Relaxed point defects in Co2Ir (Cm)

Each is one defect in a periodic cell, named by the atoms that it adds and removes. Nearby atoms may have rearranged, and its site needn't be the most stable one. Unless it was free, the lattice is the bulk crystal's, which may come from another functional.

Mn in place of one Co atom (Co39Ir20Mn, net moment 80.6 μB), relaxed in r2SCAN:
60
Lattice="-3.1958 6.5951 -5.8848 -6.3916 0 -11.7695 -9.4062 0 0.0154" pbc="T T T"
Ir -11.042 5.265 -15.972
Co -8.528 5.232 -15.563
Co -14.681 2.64 -14.051
Co -9.991 3.946 -14.038
Co -14.702 5.279 -14.039
Co -12.131 2.635 -13.7
Co -16.813 3.957 -13.688
Co -12.103 5.274 -13.703
Ir -13.663 1.327 -12.111
Ir -8.951 2.637 -12.118
Ir -13.644 3.964 -12.124
Ir -8.942 5.277 -12.127
Co -11.095 1.317 -11.76
Co -11.085 3.959 -11.758
Mn -6.394 0.003 -11.725
Co -15.791 2.678 -11.745
Co -15.789 5.294 -11.749
Ir -12.562 0.002 -10.089
Ir -7.847 1.335 -10.086
Ir -12.55 2.645 -10.09
Ir -7.856 3.966 -10.092
Ir -12.555 5.279 -10.097
Co -10.057 0.002 -9.702
Co -5.332 1.367 -9.678
Co -10.042 2.638 -9.706
Co -5.351 3.956 -9.732
Co -10.055 5.286 -9.709
Co -6.792 0.002 -8.163
Co -11.506 1.321 -8.155
Co -6.794 2.654 -8.153
Co -11.484 3.959 -8.167
Co -6.789 5.281 -8.165
Co -13.662 5.269 -7.851
Co -13.624 0.002 -7.807
Co -8.908 1.326 -7.818
Co -13.618 2.643 -7.802
Co -8.936 3.965 -7.814
Ir -10.448 0.002 -6.242
Ir -5.747 1.322 -6.242
Ir -10.449 2.636 -6.239
Ir -5.756 3.963 -6.233
Ir -10.468 5.273 -6.226
Co -7.888 0.002 -5.877
Co -12.594 1.305 -5.864
Co -7.89 2.641 -5.873
Co -12.596 3.923 -5.86
Co -7.9 5.283 -5.876
Ir -4.663 0.002 -4.209
Ir -9.36 1.321 -4.212
Ir -4.66 2.634 -4.207
Ir -9.354 3.955 -4.205
Co -2.154 0.002 -3.847
Co -6.859 1.314 -3.824
Co -2.155 2.644 -3.848
Co -6.846 3.962 -3.821
Co -8.287 0.002 -2.294
Co -3.594 1.319 -2.28
Co -10.466 1.331 -1.967
Co -5.72 0.002 -1.928
Ir -2.553 0.002 -0.357

Mn in place of one Ir atom (Co40Ir19Mn, net moment 89.7 μB), relaxed in r2SCAN:
60
Lattice="-3.1958 6.5951 -5.8848 -6.3916 0 -11.7695 -9.4062 0 0.0154" pbc="T T T"
Ir -11.056 5.274 -15.981
Co -8.563 5.265 -15.576
Co -9.99 3.95 -14.056
Co -14.696 5.275 -14.061
Co -14.688 2.622 -14.037
Co -12.128 2.641 -13.702
Co -16.814 3.963 -13.698
Co -12.119 5.281 -13.701
Ir -13.65 1.309 -12.109
Ir -8.945 2.639 -12.133
Ir -13.659 3.959 -12.122
Ir -8.956 5.275 -12.13
Co -11.078 1.313 -11.765
Co -6.387 2.639 -11.756
Co -11.097 3.951 -11.759
Co -6.397 5.28 -11.76
Co -15.782 0 -11.727
Mn -12.566 0 -10.089
Ir -7.86 1.321 -10.097
Ir -12.561 2.63 -10.09
Ir -7.862 3.957 -10.098
Ir -12.561 5.274 -10.092
Co -10.047 0 -9.727
Co -5.368 1.33 -9.691
Co -10.065 2.629 -9.713
Co -5.351 3.962 -9.722
Co -10.055 5.276 -9.712
Co -6.792 0 -8.171
Co -11.5 1.32 -8.177
Co -6.794 2.645 -8.172
Co -11.492 3.973 -8.152
Co -6.796 5.274 -8.168
Co -13.646 0 -7.824
Co -8.923 1.314 -7.816
Co -13.618 2.632 -7.813
Co -8.933 3.954 -7.818
Co -13.623 5.277 -7.809
Ir -10.472 0 -6.246
Ir -5.761 1.32 -6.245
Ir -10.463 2.636 -6.237
Ir -5.75 3.956 -6.248
Ir -10.454 5.286 -6.224
Co -7.9 0 -5.87
Co -3.201 1.315 -5.876
Co -7.901 2.644 -5.874
Co -3.191 3.956 -5.871
Co -7.882 5.282 -5.88
Ir -4.668 0 -4.21
Ir -9.365 1.321 -4.207
Ir -4.666 2.638 -4.213
Ir -9.366 3.965 -4.206
Co -2.155 0 -3.827
Co -6.859 1.32 -3.827
Co -2.156 2.633 -3.837
Co -6.869 3.966 -3.828
Co -8.291 0 -2.276
Co -3.6 1.321 -2.284
Co -5.734 0 -1.92
Co -10.427 1.318 -1.924
Ir -2.553 0 -0.357
